Relaxed surfaces of KSc22C17 (P-1)

Miller indices refer to the conventional cell with roughly a = 8.3 Å, b = 9.0 Å, c = 8.9 Å, alpha = 94.4°, beta = 89.9°, gamma = 72.0°. A slab's termination, or an adsorbate's site, needn't be the most stable one. Unless it was free, the lattice is the bulk crystal's, which may come from another functional.

A (001) slab with C16K2Sc28 beyond the crystal's formula (C50K4Sc72), relaxed in r2SCAN:
126
Lattice="8.947 0 0 -3.823 15.739 0 0 0 33.3387" pbc="T T F"
K -2.865 12.898 8.317
Sc 0.759 2.829 10.015
Sc 3.308 10.679 9.972
Sc 3.883 1.854 10.401
Sc 6.446 9.681 10.393
Sc 7.01 0.783 10.728
Sc 0.603 8.64 10.713
C 5.098 11.362 10.812
C 2.519 3.477 10.924
Sc 3.862 7.567 11.175
Sc -2.517 15.492 11.211
C 5.747 2.387 11.332
C -0.637 10.257 11.301
C 0.017 1.487 11.546
Sc 7.152 6.431 11.462
C 2.586 9.321 11.492
Sc 0.745 14.345 11.452
C 3.246 0.357 11.948
Sc 1.426 5.335 11.908
C 5.797 8.193 11.906
Sc 3.996 13.235 11.879
Sc 4.527 4.225 12.232
Sc -1.848 12.101 12.206
C 0.063 7.194 12.294
C 2.629 15.065 12.297
Sc 1.247 11.074 12.544
Sc 7.632 3.21 12.569
Sc 4.541 10.241 12.716
Sc 1.981 2.368 12.773
C 3.24 6.271 12.874
C -3.147 14.139 12.881
C 6.442 5.144 13.092
C 0.061 13.014 13.066
Sc 5.103 1.192 13.248
Sc -1.28 9.051 13.234
Sc 8.198 0.197 13.425
Sc 1.819 8.059 13.404
C 3.249 11.977 13.548
C 0.683 4.125 13.605
Sc 5.291 6.94 13.781
Sc -1.087 14.813 13.787
C 3.89 3.089 14.024
C -2.506 10.943 13.975
Sc -0.763 5.899 14.296
Sc 1.803 13.769 14.269
C 0.812 9.792 14.444
C 7.201 1.924 14.478
Sc 5.111 12.588 14.648
Sc 2.551 4.727 14.683
Sc 5.917 3.724 15.142
Sc -0.462 11.588 15.117
C 6.915 7.813 15.16
C 0.525 15.686 15.168
Sc 2.575 10.954 15.418
Sc 0.01 3.09 15.455
Sc 5.962 9.853 15.841
Sc 3.4 1.988 15.872
C 1.314 12.598 16.245
Sc 6.18 0.831 16.275
C 7.695 4.734 16.281
Sc -0.199 8.696 16.262
C 4.527 11.558 16.65
C 1.966 3.694 16.689
K 3.246 7.626 16.669
K -3.139 15.496 16.669
C 5.179 2.655 17.094
Sc 6.692 6.557 17.077
C -1.202 10.519 17.058
Sc 0.313 14.421 17.063
Sc 0.531 5.4 17.498
Sc 3.092 13.264 17.467
Sc 3.917 4.299 17.921
Sc -2.464 12.162 17.884
Sc 6.954 3.665 18.222
C -0.423 7.44 18.178
Sc 0.575 11.529 18.196
C 2.144 15.305 18.17
Sc 1.381 2.664 18.691
Sc 3.941 10.525 18.656
C 5.68 5.461 18.894
C -0.709 13.329 18.86
Sc -1.692 9.354 19.043
Sc 4.689 1.484 19.069
C 2.603 12.164 19.314
C 0.052 4.31 19.364
Sc 7.579 0.44 19.552
Sc 1.201 8.313 19.558
C 5.809 11.127 19.734
C 3.243 3.276 19.791
Sc 4.673 7.194 19.935
Sc -1.705 15.056 19.913
Sc -1.174 6.201 20.104
Sc 1.389 14.061 20.091
C 0.051 10.109 20.246
C 6.431 2.239 20.273
C 0.692 1.114 20.458
C 3.252 8.982 20.465
Sc 1.951 5.012 20.623
Sc 4.512 12.885 20.565
Sc 5.245 4.179 20.795
Sc -1.14 12.043 20.77
C 3.864 0.188 21.042
C 6.429 8.059 21.045
Sc -0.607 3.152 21.133
Sc 1.965 11.028 21.107
C 0.695 7.06 21.433
Sc 5.066 9.918 21.431
C 3.246 14.896 21.39
Sc 2.497 2.018 21.459
C 3.907 5.932 21.846
C -2.472 13.765 21.793
Sc 5.747 0.908 21.887
Sc -0.66 8.822 21.877
C 7.13 4.996 22.037
C 0.745 12.866 22.007
Sc -3.761 15.5 22.127
Sc 2.631 7.686 22.164
C 3.974 11.775 22.414
C 1.394 3.891 22.527
Sc 5.889 6.613 22.626
Sc -0.518 14.47 22.611
Sc 0.046 5.572 22.946
Sc 2.609 13.398 22.937
Sc 5.733 12.424 23.324
Sc 3.185 4.574 23.367
K 0.411 2.355 25.021

A (001) slab with C8K2Sc14 beyond the crystal's formula (C25K3Sc36), relaxed in r2SCAN:
64
Lattice="8.276 0 0 -2.7697 8.5075 0 0 0 33.3387" pbc="T T F"
K 2.416 1.741 8.343
Sc 2.628 8.343 9.991
Sc 5.367 3.133 10.406
Sc 5.383 6.429 10.722
C 4.182 1.327 10.819
Sc -0.151 1.321 11.216
C 4.231 4.729 11.3
Sc -0.071 4.786 11.46
C 4.1 8.069 11.54
Sc -0.032 8.209 11.887
C 6.945 2.977 11.95
Sc 2.854 3.007 12.214
C -1.353 6.342 12.304
Sc 2.87 6.266 12.561
Sc 5.401 1.149 12.739
C 1.32 1.14 12.88
C 1.392 4.535 13.08
Sc 5.57 4.487 13.245
Sc 5.557 7.736 13.429
C 1.381 7.887 13.567
Sc 0.041 2.887 13.797
C 4.145 2.738 13.992
Sc 0.132 5.961 14.281
C 4.217 6.246 14.462
Sc 2.994 0.963 14.663
Sc 2.904 4.475 15.13
C -1.296 4.157 15.165
Sc 2.567 7.564 15.436
Sc 5.336 2.617 15.856
Sc 5.573 5.623 16.271
C 1.396 5.857 16.262
K 0.019 0.726 16.669
C 4.157 0.726 16.669
C 4.15 4.102 17.076
Sc -0.028 4.337 17.068
Sc 0.209 7.342 17.483
Sc 2.978 2.395 17.902
Sc 2.641 5.484 18.208
C -1.435 5.802 18.173
Sc 5.321 0.489 18.675
C 1.329 3.713 18.877
Sc 5.413 3.999 19.057
C 1.4 7.221 19.346
Sc 5.504 7.072 19.541
C 4.164 2.072 19.772
Sc -0.012 2.224 19.909
Sc -0.024 5.472 20.094
C 4.153 5.424 20.259
C 6.995 0.312 20.458
Sc 2.914 0.303 20.599
Sc 2.675 3.693 20.777
C 6.898 3.617 21.034
Sc 2.691 6.952 21.124
C -1.4 6.982 21.389
Sc 5.577 1.75 21.452
C 1.445 1.89 21.799
Sc 5.616 5.173 21.878
C 1.314 5.23 22.039
Sc 0.19 0.131 22.123
C 4.133 0.125 22.52
Sc 0.162 3.53 22.616
Sc 0.178 6.826 22.933
Sc 2.917 1.617 23.348
K 3.129 8.218 24.996

A (001) slab with C9KSc18 beyond the crystal's formula (C60K4Sc84), relaxed in r2SCAN:
148
Lattice="10.134 0 0 1.1403 13.8955 0 0 0 33.3387" pbc="T T F"
K 2.578 2.051 7.557
Sc 8.38 8.921 8.505
Sc 0.929 10.58 8.787
Sc 8.411 5.55 9.231
Sc 3.958 12.506 9.266
C 9.04 10.714 9.355
Sc 0.987 7.386 9.618
Sc 5.52 0.451 9.666
C 3.364 0.479 10.023
Sc 8.321 2.257 9.961
C 8.923 7.452 9.985
Sc 3.934 9.22 9.952
C 1.746 9.32 10.305
Sc 1.013 4.141 10.398
Sc 6.878 11.035 10.354
C 6.242 2.304 10.49
Sc 3.883 5.88 10.704
Sc 9.505 12.694 10.657
C 8.97 4.228 10.767
C 4.56 11.136 10.766
Sc 1.232 0.758 11.123
C 1.739 6.03 11.144
Sc 6.838 7.724 11.208
C 7.385 12.981 11.203
Sc 9.619 9.529 11.34
Sc 4.037 2.469 11.356
C 9.085 0.89 11.478
C 4.554 7.808 11.508
Sc 6.721 4.235 11.789
Sc 2.281 11.267 11.813
C 1.714 2.741 11.949
C 7.332 9.671 12.057
Sc 5.171 13.17 12.14
Sc 9.627 6.248 12.166
C 4.521 4.544 12.324
Sc 6.839 1.059 12.43
Sc 2.332 8.045 12.426
C 10.197 11.485 12.428
Sc 9.565 2.985 12.656
Sc 5.105 9.983 12.664
C 2.787 13.402 13.013
C 7.26 6.493 13.093
C 4.556 1.242 13.211
Sc 2.287 4.659 13.188
C 10.226 8.185 13.193
Sc 7.938 11.641 13.244
Sc 5.003 6.466 13.335
Sc 10.657 13.449 13.313
C 2.901 10.044 13.544
C 7.389 3.094 13.559
Sc 2.435 1.519 13.776
Sc 8.099 8.491 13.81
C 10.195 4.926 13.924
C 5.701 11.891 13.959
Sc 10.704 10.047 14.248
Sc 5.046 3.078 14.262
C 3.114 6.792 14.524
C 8.735 13.729 14.517
Sc 8.082 4.922 14.57
Sc 3.595 11.881 14.573
Sc 5.366 0.011 15.073
Sc 0.878 6.961 15.073
C 2.715 3.3 15.199
C 8.354 10.248 15.245
Sc 7.732 1.959 15.405
Sc 3.232 8.917 15.409
Sc 0.561 3.929 15.81
Sc 6.21 10.89 15.834
C 5.689 2.013 16.258
Sc 3.192 5.293 16.25
C 1.201 8.968 16.273
Sc 8.845 12.259 16.273
K 0.62 0.378 16.669
C 8.488 3.89 16.67
K 6.257 7.326 16.669
C 4.026 10.762 16.669
Sc 3.669 2.393 17.066
C 1.18 5.684 17.066
Sc 9.322 9.359 17.088
C 6.825 12.639 17.081
Sc 6.304 3.762 17.505
Sc 1.819 10.722 17.529
Sc 9.282 5.735 17.93
Sc 4.782 12.693 17.934
C 4.16 4.404 18.093
C 9.799 11.352 18.14
Sc 6.008 0.745 18.266
Sc 1.503 7.691 18.266
C 3.779 0.922 18.821
Sc 8.919 2.771 18.766
C 9.4 7.86 18.815
Sc 4.432 9.729 18.769
Sc 1.81 4.605 19.09
Sc 7.468 11.573 19.077
C 6.813 2.761 19.38
C 2.319 9.725 19.414
Sc 4.415 6.161 19.528
Sc 10.079 13.133 19.563
C 9.613 4.608 19.795
C 5.125 11.558 19.779
Sc 1.857 1.203 20.025
Sc 7.511 8.186 20.004
Sc 4.576 3.011 20.095
C 2.288 6.467 20.145
C 7.958 13.41 20.128
C 5.254 8.158 20.246
Sc 10.227 9.993 20.151
C 9.727 1.249 20.326
Sc 7.409 4.669 20.674
Sc 2.949 11.667 20.682
C 2.317 3.167 20.911
Sc 10.182 6.607 20.912
Sc 5.675 13.592 20.908
C 7.993 10.107 21.015
Sc 7.343 1.482 21.198
Sc 2.887 8.403 21.172
C 5.182 4.981 21.282
C 10.8 11.91 21.389
Sc 10.233 3.384 21.526
Sc 5.793 10.417 21.549
C 7.96 6.843 21.83
C 3.429 13.761 21.861
Sc 2.895 5.122 21.998
Sc 8.477 12.183 21.983
C 5.129 1.671 22.135
Sc 5.676 6.927 22.131
C 10.775 8.622 22.195
Sc 1.148 13.893 22.215
C 7.954 3.516 22.573
Sc 8.632 8.772 22.635
C 3.544 10.424 22.572
Sc 3.009 1.957 22.682
C 6.272 12.347 22.849
Sc 1.367 10.511 22.941
Sc 5.636 3.617 22.985
C 0.634 5.332 23.034
C 8.01 0.277 23.316
Sc 8.58 5.432 23.386
C 3.592 7.2 23.354
Sc 4.193 12.395 23.378
Sc 5.854 0.305 23.673
Sc 1.393 7.265 23.721
C 3.474 3.938 23.983
Sc 8.556 2.146 24.072
Sc 4.103 9.102 24.107
Sc 1.452 4.072 24.552
Sc 4.134 5.73 24.834
K 9.936 12.601 25.782
